Relaxed crystal structures

Pr2Ge2O7 (Fd-3m), relaxed in r2SCAN:
{"group": "Fd-3m", "origin": 2, "cell": {"a": 10.226}, "sites": [["Pr", "16d", 0.5, 0.5, 0.5], ["Ge", "16c", 0, 0, 0], ["O", "48f", 0.3217, 0.125, 0.125], ["O", "8b", 0.375, 0.375, 0.375]]}

Ti2GeO6 (Pbcn), relaxed in r2SCAN:
{"group": "Pbcn", "cell": {"a": 13.441, "b": 5.43, "c": 4.86}, "sites": [["Ge", "4c", 0, 0.1558, 0.25], ["Ti", "8d", 0.1644, 0.3304, 0.7354], ["O", "8d", 0.0871, 0.3786, 0.4078], ["O", "8d", 0.0747, 0.1116, 0.9231], ["O", "8d", 0.2585, 0.1183, 0.5722]]}

TiGeO4 (P2/c), relaxed in r2SCANh:
{"group": "P2/c", "cell": {"a": 4.429, "b": 5.379, "c": 4.827, "beta": 91.17}, "sites": [["Ge", "2e", 0, 0.1553, 0.25], ["Ti", "2f", 0.5, 0.3349, 0.75], ["O", "4g", 0.2651, 0.3795, 0.4136], ["O", "4g", 0.2243, 0.1133, 0.9264]]}
